Relaxed surfaces of Zn3Fe5 (Cmmm)

Miller indices refer to the conventional cell with roughly a = 2.9 Å, b = 4.1 Å, c = 16.8 Å. A slab's termination, or an adsorbate's site, needn't be the most stable one. Unless it was free, the lattice is the bulk crystal's, which may come from another functional.

A (001) slab (5 Fe and 3 Zn atoms, net moment 13.2 μB), relaxed in r2SCAN with the first 3 atoms held:
8
Lattice="2.5249 0 0 -0.7837 2.4002 0 0 0 28.4723" pbc="T T F"
Fe 0 0 11.38
Fe 0.871 1.2 13.37
Fe 0 0 15.353
Zn 0 0 6.93
Zn 0.871 1.2 9.293
Fe 0.871 1.2 17.332
Fe 0 0 19.287
Zn 0.871 1.2 21.375

A (010) slab (30 Fe and 18 Zn atoms, net moment 81.4 μB), relaxed in r2SCAN:
48
Lattice="2.9653 0 0 0 16.5657 0 0 0 24.3588" pbc="T T F"
Zn 0 0 6.593
Zn 1.483 2.191 6.737
Zn 1.483 14.375 6.737
Fe 0 4.303 7.241
Fe 0 8.283 7.236
Fe 0 12.263 7.241
Fe 1.483 6.279 7.256
Fe 1.483 10.287 7.256
Zn 1.483 0 8.856
Zn 0 2.143 8.978
Zn 0 14.423 8.978
Fe 1.483 4.229 9.164
Fe 0 6.259 9.197
Fe 1.483 8.283 9.193
Fe 0 10.306 9.197
Fe 1.483 12.337 9.164
Zn 0 0 11.079
Zn 1.483 2.182 11.117
Zn 1.483 14.384 11.117
Fe 0 4.256 11.184
Fe 1.483 6.264 11.19
Fe 0 8.283 11.194
Fe 1.483 10.302 11.19
Fe 0 12.309 11.184
Zn 0 2.182 13.241
Fe 1.483 4.256 13.175
Fe 0 6.264 13.169
Fe 1.483 8.283 13.165
Fe 0 10.302 13.169
Fe 1.483 12.309 13.175
Zn 0 14.384 13.241
Zn 1.483 0 13.279
Fe 0 4.229 15.195
Fe 1.483 6.259 15.162
Fe 0 8.283 15.165
Fe 1.483 10.306 15.162
Fe 0 12.337 15.195
Zn 1.483 2.143 15.381
Zn 1.483 14.423 15.381
Zn 0 0 15.503
Fe 1.483 4.303 17.118
Fe 0 6.279 17.103
Fe 1.483 8.283 17.123
Fe 0 10.287 17.103
Fe 1.483 12.263 17.118
Zn 0 2.191 17.622
Zn 0 14.375 17.622
Zn 1.483 0 17.766

A (114) slab (40 Fe and 24 Zn atoms, net moment 108.7 μB), relaxed in r2SCAN:
64
Lattice="2.5249 0 0 0.6097 19.1468 0 0 0 28.8453" pbc="T T F"
Zn 0.945 17.788 6.543
Zn 1.63 1.037 6.78
Zn 0.369 3.38 7.128
Fe 1.045 15.159 7.087
Fe 1.886 12.837 7.213
Fe 2.631 10.447 7.332
Fe 0.89 8.099 7.387
Fe 1.745 5.733 7.491
Zn 2.282 16.736 8.76
Fe 2.665 14.122 9.088
Zn 1.105 19.104 9.056
Fe 0.958 11.725 9.225
Fe 1.752 9.349 9.32
Zn 1.8 2.287 9.38
Fe 0.816 4.636 9.44
Fe 2.561 6.992 9.391
Zn 1.246 15.533 10.911
Fe 1.78 12.987 11.157
Zn 2.613 17.922 11.217
Fe 2.603 10.609 11.272
Fe 1.692 5.883 11.434
Fe 0.883 8.241 11.361
Zn 0.807 1.142 11.532
Fe 2.503 3.549 11.512
Zn 2.819 14.344 13.057
Fe 0.926 11.849 13.212
Fe 1.745 9.482 13.311
Fe 2.55 7.121 13.396
Zn 1.645 16.732 13.353
Fe 0.842 4.772 13.483
Fe 1.672 2.428 13.571
Zn 2.986 19.116 13.659
Zn 1.89 13.16 15.186
Fe 2.594 10.701 15.274
Fe 1.716 6.008 15.449
Fe 0.899 8.357 15.362
Fe 2.521 3.647 15.534
Zn 0.706 15.544 15.492
Fe 0.816 1.28 15.634
Zn 2.057 17.932 15.789
Fe 1.763 9.58 17.333
Zn 0.934 11.987 17.313
Fe 2.575 7.246 17.411
Fe 0.858 4.888 17.484
Fe 1.663 2.52 17.573
Zn 2.263 14.354 17.628
Fe 2.487 0.142 17.688
Zn 1.104 16.742 17.934
Fe 0.925 8.493 19.405
Fe 2.514 3.78 19.525
Fe 1.705 6.137 19.454
Zn 2.466 10.842 19.465
Fe 0.784 1.404 19.62
Zn 1.246 13.171 19.789
Fe 2.211 18.153 19.757
Zn 2.593 15.54 20.086
Fe 2.521 7.396 21.354
Fe 1.635 2.682 21.514
Fe 0.852 5.03 21.458
Fe 2.381 0.292 21.632
Zn 1.372 9.749 21.717
Fe 1.306 17.116 21.758
Zn 2.636 12.092 22.066
Zn 1.406 14.488 22.302

A (113) slab (25 Fe and 15 Zn atoms, net moment 68.9 μB), relaxed in r2SCAN with the first 14 atoms held:
40
Lattice="2.5249 0 0 -0.1739 18.063 0 0 0 24.8363" pbc="T T F"
Zn 0.697 15.536 10.582
Fe 1.567 13.154 10.855
Fe -0.087 10.85 11.162
Fe 0.784 8.553 11.473
Fe 1.654 6.256 11.783
Fe 0 3.952 12.09
Zn 0.871 1.57 12.363
Zn 1.567 17.106 12.573
Zn -0.087 14.579 12.783
Fe 0.784 12.197 13.056
Fe 1.654 9.894 13.364
Fe 0 7.596 13.674
Fe 0.871 5.299 13.984
Fe 1.741 2.996 14.291
Fe 2.238 10.378 7.256
Fe 0.685 8.092 7.502
Zn 0.073 3.375 7.787
Fe 1.562 5.753 7.824
Zn 1.23 0.988 7.882
Zn 1.174 16.359 8.066
Fe 2.267 14.034 8.705
Fe 0.749 11.791 8.99
Fe 1.566 9.468 9.332
Fe 2.44 7.156 9.616
Fe 0.746 4.83 9.908
Zn 1.705 2.485 10.135
Zn -0.116 18.026 10.141
Zn 2.437 0.517 14.589
Zn 1.621 13.647 15.016
Zn 0.734 16.154 15.013
Fe 0.044 11.302 15.241
Fe 0.891 8.979 15.51
Fe 1.676 6.654 15.84
Fe 0.04 4.339 16.15
Fe 0.987 2.001 16.375
Zn 1.985 17.802 17.141
Fe 1.766 10.353 17.328
Zn 2.09 15.128 17.29
Zn 0.731 12.736 17.361
Fe 0.23 8.075 17.571

A (112) slab (25 Fe and 15 Zn atoms, net moment 69.1 μB), relaxed in r2SCAN with the first 16 atoms held:
40
Lattice="2.5249 0 0 -0.9576 17.2472 0 0 0 26.1721" pbc="T T F"
Zn -0.087 14.768 11.012
Fe 1.654 6.385 11.082
Fe 0.784 12.44 11.587
Fe 0 4.139 11.681
Fe 1.654 10.194 12.186
Zn 0.871 1.811 12.256
Fe 0 7.956 12.787
Zn 0.784 16.579 12.787
Zn 1.654 14.1 13.318
Fe 0.871 5.717 13.387
Fe 0 11.772 13.892
Fe 1.741 3.471 13.986
Fe 0.871 9.526 14.491
Zn 0.087 1.143 14.561
Fe 1.741 7.287 15.092
Zn 0 15.911 15.092
Fe 1.494 5.415 7.311
Zn 0.063 3.027 7.493
Zn 1.209 0.663 7.874
Fe 1.392 9.24 8.302
Zn 0.439 15.282 8.43
Fe -0.044 7.039 8.816
Fe 1.499 13.036 9.34
Fe 0.722 4.745 9.411
Zn 1.684 2.444 9.925
Fe -0.045 10.842 9.883
Zn -0.89 17.2 10.266
Fe 0.789 8.612 10.523
Fe 0.089 5.039 15.652
Zn 0.843 13.468 15.668
Fe 1.804 11.169 16.183
Fe 0.91 2.812 16.324
Fe 0.116 8.898 16.736
Zn 1.883 0.516 17.083
Fe 0.899 6.634 17.345
Zn 1.673 15.274 17.587
Fe 1.964 4.449 17.866
Zn 0.065 12.845 18.102
Fe 1.028 10.472 18.377
Fe 1.99 8.239 18.898

A (112) slab (25 Fe and 15 Zn atoms, net moment 69.1 μB), relaxed in r2SCAN with the first 14 atoms held:
40
Lattice="2.5249 0 0 -0.9576 17.2472 0 0 0 25.5733" pbc="T T F"
Zn -0.087 14.768 11.012
Fe 1.654 6.385 11.082
Fe 0.784 12.44 11.587
Fe 0 4.139 11.681
Fe 1.654 10.194 12.186
Zn 0.871 1.811 12.256
Fe 0 7.956 12.787
Zn 0.784 16.579 12.787
Zn 1.654 14.1 13.318
Fe 0.871 5.717 13.387
Fe 0 11.772 13.892
Fe 1.741 3.471 13.986
Fe 0.871 9.526 14.491
Zn 0.087 1.143 14.561
Fe 1.504 5.394 7.303
Zn 0.084 3.018 7.485
Fe 0.583 11.474 7.761
Zn 1.242 0.66 7.867
Fe 1.578 9.223 8.228
Zn 0.452 15.298 8.438
Fe -0.021 7 8.825
Fe 1.563 13.096 9.285
Fe 0.729 4.739 9.412
Zn 1.682 2.44 9.923
Fe -0.111 10.85 9.926
Zn -0.863 17.215 10.266
Fe 0.801 8.606 10.502
Fe 1.724 7.305 15.071
Zn -0.095 15.943 15.307
Fe 0.111 5.061 15.647
Zn 0.843 13.471 15.65
Fe 1.796 11.172 16.161
Fe 0.962 2.815 16.288
Fe 0.021 8.911 16.749
Zn 2.073 0.613 17.135
Fe 0.947 6.688 17.345
Zn 1.283 15.251 17.706
Fe 1.942 4.437 17.813
Zn -0.084 12.893 18.088
Fe 1.021 10.517 18.271

A (101) slab (40 Fe and 24 Zn atoms, net moment 110.1 μB), relaxed in r2SCAN with the first 22 atoms held:
64
Lattice="4.0875 0 0 0 16.829 0 0 0 25.7564" pbc="T T F"
Fe 2.044 10.105 11.038
Zn 0 1.937 11.083
Fe 2.044 3.981 11.448
Fe 0 12.064 11.389
Fe 0 5.94 11.799
Zn 2.044 14.108 11.755
Fe 2.044 7.892 12.148
Zn 0 16.307 12.148
Zn 2.044 1.676 12.542
Fe 0 9.844 12.498
Fe 2.044 11.803 12.849
Fe 0 3.72 12.908
Zn 0 13.847 13.214
Fe 2.044 5.679 13.258
Fe 0 7.631 13.608
Zn 2.044 16.045 13.608
Zn 0 1.415 14.001
Fe 2.044 9.583 13.957
Fe 0 11.542 14.308
Fe 2.044 3.458 14.367
Fe 0 5.417 14.718
Zn 2.044 13.586 14.674
Fe 0 5.059 7.238
Zn 2.044 13.342 7.499
Zn 0 14.734 7.5
Fe 2.044 6.776 7.607
Fe 0 8.72 7.901
Zn 2.044 16.068 7.872
Zn 0 2.662 8.038
Fe 2.044 10.675 8.203
Fe 2.044 4.479 8.54
Fe 0 12.316 8.504
Zn 0 0.226 8.966
Fe 0 6.517 8.988
Fe 2.044 8.42 9.307
Zn 2.044 2.055 9.467
Fe 0 10.306 9.666
Fe 2.044 12.343 9.94
Fe 0 4.258 10.005
Zn 0 14.394 10.132
Fe 2.044 6.185 10.383
Zn 2.044 16.429 10.537
Fe 0 8.147 10.772
Fe 2.044 7.376 14.984
Zn 0 15.922 15.219
Fe 0 9.337 15.373
Zn 2.044 1.129 15.624
Fe 0 3.18 15.816
Fe 2.044 11.264 15.751
Fe 2.044 5.217 16.09
Zn 0 13.468 16.29
Fe 0 7.103 16.45
Fe 2.044 9.006 16.768
Zn 2.044 15.297 16.79
Fe 0 11.043 17.216
Fe 2.044 3.206 17.252
Fe 0 4.848 17.553
Zn 2.044 12.861 17.718
Fe 2.044 6.803 17.855
Zn 0 16.284 17.884
Fe 0 8.747 18.149
Zn 2.044 0.789 18.256
Zn 0 2.181 18.257
Fe 2.044 10.464 18.518

A (223) slab (45 Fe and 27 Zn atoms, net moment 125.1 μB), relaxed in r2SCAN with the first 30 atoms held:
72
Lattice="2.5249 0 0 -0.1739 33.9048 0 0 0 25.6505" pbc="T T F"
Fe 0.784 8.604 10.7
Zn 2.438 14.77 10.812
Fe 1.567 21.419 11.029
Fe 0.697 27.494 11.121
Zn 0 0 11.287
Fe 1.654 6.411 11.452
Fe 0.784 12.486 11.544
Zn -0.087 19.135 11.761
Fe 1.567 25.301 11.873
Zn 0.697 31.467 11.985
Fe 0 4.211 12.202
Fe 1.654 10.287 12.294
Zn 0.784 16.698 12.459
Fe -0.087 23.108 12.624
Fe 1.567 29.184 12.717
Zn 0.871 1.928 12.934
Fe 0 8.094 13.046
Zn 1.654 14.26 13.158
Fe 0.784 20.909 13.375
Fe -0.087 26.984 13.467
Zn 1.567 33.395 13.632
Fe 0.871 5.901 13.797
Fe 0 11.976 13.89
Zn 1.654 18.625 14.106
Fe 0.784 24.791 14.218
Zn -0.087 30.958 14.33
Fe 1.741 3.702 14.547
Fe 0.871 9.777 14.64
Zn 0 16.188 14.805
Fe 1.654 22.599 14.97
Zn 1.391 20.154 7.116
Zn 0.074 17.739 7.472
Fe 1.433 5.21 7.737
Zn 2.492 2.854 8.076
Fe 1.346 24.12 8.07
Zn 0.427 15.125 8.191
Fe 1.386 9.084 8.454
Fe 2.412 21.958 8.67
Zn 0.849 0.451 8.753
Fe 1.349 27.944 8.882
Fe 2.462 6.917 9.125
Fe 1.486 12.939 9.253
Zn 1.443 31.918 9.433
Zn 0.619 19.619 9.458
Fe -0.099 25.797 9.545
Fe 0.699 4.672 9.898
Fe -0.049 10.791 9.936
Zn 1.545 17.143 9.902
Fe 0.702 23.595 10.308
Fe -0.119 29.672 10.333
Zn 1.674 2.399 10.534
Fe 0.854 28.724 15.048
Fe 1.713 7.616 15.346
Zn 0.855 13.793 15.546
Zn 2.24 1.299 15.635
Fe -0.058 20.417 15.757
Fe 1.685 26.504 15.754
Fe 0.007 5.461 16.122
Fe 1.819 11.525 16.195
Zn 0.626 32.864 16.17
Fe -0.054 24.295 16.537
Fe 0.955 3.368 16.74
Zn 0.914 18.179 16.664
Zn 1.654 30.538 16.817
Fe 0.048 9.289 16.954
Fe 1.009 22.144 17.207
Zn 1.666 15.733 17.337
Fe 0.068 28.188 17.283
Fe 1.117 7.135 17.617
Zn 0.05 13.344 18.009
Fe 1.046 26.002 17.967
Fe 1.093 10.98 18.354

A (223) slab (45 Fe and 27 Zn atoms, net moment 124.5 μB), relaxed in r2SCAN with the first 28 atoms held:
72
Lattice="2.5249 0 0 -0.1739 33.9048 0 0 0 24.7869" pbc="T T F"
Zn 0.697 31.467 10.371
Fe 0 4.211 10.588
Fe 1.654 10.287 10.68
Zn 0.784 16.698 10.846
Fe -0.087 23.108 11.011
Fe 1.567 29.184 11.103
Zn 0.871 1.928 11.32
Fe 0 8.094 11.432
Zn 1.654 14.26 11.544
Fe 0.784 20.909 11.761
Fe -0.087 26.984 11.853
Zn 1.567 33.395 12.018
Fe 0.871 5.901 12.184
Fe 0 11.976 12.276
Zn 1.654 18.625 12.493
Fe 0.784 24.791 12.605
Zn -0.087 30.958 12.717
Fe 1.741 3.702 12.934
Fe 0.871 9.777 13.026
Zn 0 16.188 13.191
Fe 1.654 22.599 13.356
Fe 0.784 28.674 13.449
Zn 0.087 1.418 13.665
Fe 1.741 7.584 13.777
Zn 0.871 13.75 13.89
Fe 0 20.399 14.106
Fe 1.654 26.475 14.199
Zn 0.784 32.885 14.364
Fe 2.149 21.973 7.285
Zn 0.746 0.342 7.359
Zn 0.656 19.626 7.605
Fe 2.3 6.903 7.666
Fe 1.539 12.875 7.811
Zn 1.559 31.833 7.772
Fe 2.171 25.768 8.036
Fe 0.805 4.752 8.345
Zn 1.649 17.295 8.287
Fe 2.451 10.74 8.418
Zn 1.96 2.45 8.605
Fe 0.717 23.618 8.704
Zn 0.251 14.966 8.805
Fe 2.341 29.591 8.828
Fe 0.872 8.577 9.128
Fe 1.49 21.372 9.457
Fe 0.756 27.46 9.519
Zn 2.07 33.89 9.667
Fe 1.665 6.402 9.894
Fe 0.677 12.526 9.962
Zn -0.03 19.119 10.108
Fe 1.583 25.287 10.305
Fe 0.091 5.368 14.491
Fe 1.786 11.5 14.597
Zn 1.018 18.004 14.841
Fe -0.006 24.303 14.905
Zn 1.697 30.504 15.041
Fe 0.924 3.188 15.319
Fe 0.107 9.276 15.308
Fe 0.793 22.109 15.658
Fe -0.032 28.165 15.776
Fe 0.896 7.06 16.074
Zn 1.909 0.925 16.232
Zn -0.044 13.253 16.365
Fe 1.706 19.986 16.377
Fe 0.869 25.989 16.499
Fe 1.965 4.92 16.745
Fe 0.999 10.936 16.839
Zn 1.262 15.495 16.761
Zn 0.098 32.39 16.937
Fe 1.847 23.775 17.124
Zn 0.065 17.745 17.219
Zn 1.087 29.883 17.402
Fe 1.991 8.758 17.515

A (111) slab (25 Fe and 15 Zn atoms, net moment 69 μB), relaxed in r2SCAN with the first 16 atoms held:
40
Lattice="2.5249 0 0 0.7837 16.7387 0 0 0 26.2666" pbc="T T F"
Fe 0.871 6.062 10.918
Zn 2.525 16.395 11.203
Fe 0.871 9.988 11.487
Fe 1.741 3.921 11.821
Zn 0.871 14.012 12.07
Fe 1.741 7.853 12.391
Zn 0.087 1.694 12.711
Fe 1.741 11.785 12.96
Fe 2.612 5.718 13.294
Zn 1.741 16.05 13.578
Fe 2.612 9.644 13.863
Fe 0.958 3.577 14.196
Zn 2.612 13.668 14.446
Fe 0.958 7.509 14.766
Zn 1.828 1.35 15.086
Fe 0.958 11.441 15.336
Fe 0.599 4.652 7.288
Zn 1.624 2.325 7.774
Fe 0.603 8.498 7.776
Fe 0.737 12.329 8.404
Zn 0.078 0.04 8.611
Fe 1.672 6.399 8.59
Fe 1.702 10.279 9.154
Zn 1.963 14.49 9.321
Fe 2.446 4.211 9.487
Fe 2.541 8.177 10.069
Zn 0.919 2.01 10.298
Fe 2.453 12.166 10.607
Fe 1.839 5.36 15.635
Zn 0.971 15.756 16.119
Fe 1.832 9.32 16.205
Fe 0.162 3.245 16.606
Zn 1.914 13.348 16.785
Fe 2.634 7.168 17.1
Zn 1.238 1.124 17.701
Fe 2.663 11.066 17.727
Fe 1.196 5.078 17.908
Fe 1.192 8.945 18.464
Zn 2.556 15.358 18.619
Zn 1.193 12.953 19.167
